Relaxed structures: Cd0.25Mg0.75S0.8125Se0.1875/GaAs on Ge(110)

Each layer is strained to the substrate's lattice, and an alloy is one quasirandom cell.

A superlattice of the two layers (As32Cd8Ga32Mg24S26Se6), relaxed in r2SCAN:
128
Lattice="7.9903 0 0 0 11.3 0 0 0 32.5329" pbc="T T T"
Se 2.037 4.122 1.026
Cd 7.91 5.693 1.032
S 5.992 9.641 1.043
Cd 3.997 11.245 1
Cd 7.988 11.242 1.012
S 5.95 4.042 1.072
Mg 4.085 5.618 1.112
S 1.998 9.649 1.066
Mg 6.001 2.682 3.14
Mg 2.001 8.31 3.137
Mg 5.993 8.334 3.135
S 4.077 1.211 3.209
S 7.914 1.209 3.224
Cd 1.996 2.626 3.195
S 4.01 6.916 3.169
S 7.981 6.96 3.236
Mg 4.013 5.477 5.14
Mg 4.005 11.063 5.137
S 6.014 4.09 5.151
S 1.977 4.154 5.22
Mg 7.971 5.541 5.199
S 1.979 9.72 5.152
S 6.01 9.707 5.157
Mg 7.977 11.133 5.207
Se 4.01 1.254 7.185
S 7.968 1.272 7.19
Mg 1.939 2.693 7.157
Mg 6.042 2.766 7.217
Se 4.007 6.903 7.24
S 7.979 6.963 7.182
Mg 1.955 8.383 7.208
Mg 6.036 8.397 7.208
S 5.96 4.023 9.32
Se 2.038 4.069 9.278
Cd 7.931 5.628 9.338
S 1.972 9.606 9.32
S 6.019 9.593 9.325
Cd 7.987 11.191 9.326
Mg 4.076 5.551 9.385
Cd 3.999 11.118 9.374
Mg 5.999 2.699 11.37
S 4.008 6.91 11.413
Mg 2 8.311 11.382
Mg 5.996 8.33 11.402
S 4.076 1.215 11.485
S 7.913 1.22 11.48
Cd 1.995 2.648 11.464
S 7.984 6.95 11.5
S 6.016 4.098 13.37
Mg 4.009 5.472 13.39
S 1.976 9.73 13.373
S 6.016 9.713 13.406
Mg 4.005 11.067 13.429
S 1.975 4.158 13.493
Mg 7.973 5.541 13.485
Mg 7.982 11.142 13.481
Mg 6.059 2.781 15.427
Mg 1.931 8.429 15.44
Se 3.996 1.294 15.483
S 7.987 1.272 15.504
Mg 1.929 2.77 15.482
S -0.001 6.935 15.527
Se 3.996 6.949 15.483
Mg 6.06 8.423 15.467
As 1.984 4.34 17.519
As 6.006 4.333 17.495
As 1.984 9.988 17.499
As 6.004 9.992 17.51
Ga 3.994 0.041 17.632
Ga 0 0.082 17.6
Ga 3.997 5.687 17.629
Ga 7.988 5.73 17.606
As 0.001 1.581 19.524
As 3.994 1.58 19.526
Ga 1.994 2.998 19.539
Ga 5.996 2.996 19.526
As 3.996 7.229 19.524
As 7.989 7.231 19.526
Ga 1.994 8.646 19.527
Ga 5.996 8.647 19.533
Ga -0.001 0.148 21.516
Ga 3.995 0.156 21.521
As 1.999 4.391 21.545
As 5.99 4.388 21.54
Ga 3.995 5.808 21.524
Ga 7.989 5.799 21.517
As 2 10.037 21.542
As 5.99 10.039 21.543
As -0.001 1.563 23.519
As 3.995 1.564 23.523
Ga 1.997 2.976 23.537
Ga 5.992 2.978 23.541
As 3.995 7.214 23.529
As 7.989 7.215 23.517
Ga 1.997 8.627 23.543
Ga 5.992 8.628 23.54
Ga 3.995 0.149 25.515
Ga 7.989 0.151 25.517
As 1.996 4.392 25.532
As 5.993 4.388 25.547
Ga 3.995 5.802 25.526
Ga 7.989 5.805 25.514
As 1.996 10.037 25.549
As 5.993 10.037 25.543
As 0.001 1.562 27.516
As 3.993 1.568 27.505
Ga 1.996 2.98 27.528
As 0 7.214 27.512
As 3.994 7.215 27.525
Ga 5.992 8.625 27.546
Ga 5.993 2.976 27.553
Ga 1.996 8.629 27.559
Ga 3.996 0.16 29.494
Ga 7.987 0.157 29.515
As 2 4.405 29.523
Ga 3.996 5.827 29.534
Ga 7.988 5.809 29.507
As 5.988 10.052 29.546
As 5.988 4.402 29.56
As 2 10.046 29.573
Ga 2 2.889 31.43
As 3.999 1.529 31.496
As 7.983 1.539 31.515
Ga 5.986 2.919 31.507
As 7.979 7.21 31.486
Ga 2.019 8.538 31.512
Ga 5.967 8.555 31.478
As 4.003 7.147 31.57
